Relaxed crystal structures

NbO2I (P21/m), relaxed in r2SCAN+rVV10:
{"group": "P2_1/m", "cell": {"a": 3.918, "b": 3.763, "c": 10.66, "beta": 100.63}, "sites": [["Nb", "2e", 0.1138, 0.25, 0.1323], ["O", "2e", 0.0271, 0.75, 0.0643], ["O", "2e", 0.5766, 0.25, 0.1446], ["I", "2e", 0.1746, 0.75, 0.3498]]}

Nb2O5 (C2/m), relaxed in r2SCAN+rVV10:
{"group": "C2/m", "cell": {"a": 12.876, "b": 3.817, "c": 3.967, "beta": 90.72}, "sites": [["Nb", "4i", 0.1464, 0, 0.0659], ["O", "2a", 0, 0, 0], ["O", "4i", 0.3152, 0, -0.0038], ["O", "4i", 0.1492, 0, 0.514]]}

NbO2I (P4mm), relaxed in r2SCAN+rVV10:
{"group": "P4mm", "cell": {"a": 3.806, "c": 6.065}, "sites": [["Nb", "1a", 0, 0, 0.04], ["O", "2c", 0.5, 0, -0.0108], ["I", "1a", 0, 0, 0.4767]]}

NbOI2 (P-1), relaxed in r2SCAN+rVV10:
{"group": "P-1", "cell": {"a": 7.927, "b": 3.893, "c": 7.527, "alpha": 90.63, "beta": 105.03, "gamma": 75.59}, "sites": [["Nb", "2i", -0.0011, 0.0282, 0.2074], ["O", "2i", -0.0016, 0.5015, 0.2113], ["I", "2i", 0.3094, 0.8456, 0.0858], ["I", "2i", 0.2546, 0.8719, 0.5676]]}

NbOI3 (C2), relaxed in r2SCAN+rVV10:
{"group": "C2", "cell": {"a": 14.592, "b": 3.929, "c": 12.612, "beta": 120.02}, "sites": [["Nb", "4c", 0.1238, 0.055, 0.1963], ["O", "4c", 0.1177, 0.5129, 0.1869], ["I", "4c", 0.1047, -0.0016, 0.9548], ["I", "4c", 0.3329, 0.005, 0.2907], ["I", "4c", 0.1083, 0.006, 0.3973]]}

CsNbO3 (Pm-3m), relaxed in r2SCAN+rVV10:
{"group": "Pm-3m", "cell": {"a": 4.109}, "sites": [["Cs", "1a", 0, 0, 0], ["Nb", "1b", 0.5, 0.5, 0.5], ["O", "3c", 0, 0.5, 0.5]]}

NbO2 (P21/c), relaxed in r2SCAN+rVV10:
{"group": "P2_1/c", "cell": {"a": 5.986, "b": 4.832, "c": 5.683, "beta": 121.81}, "sites": [["Nb", "4e", 0.2308, 0.9769, 0.0145], ["O", "4e", 0.1252, 0.2289, 0.22], ["O", "4e", 0.4052, 0.6989, 0.2964]]}
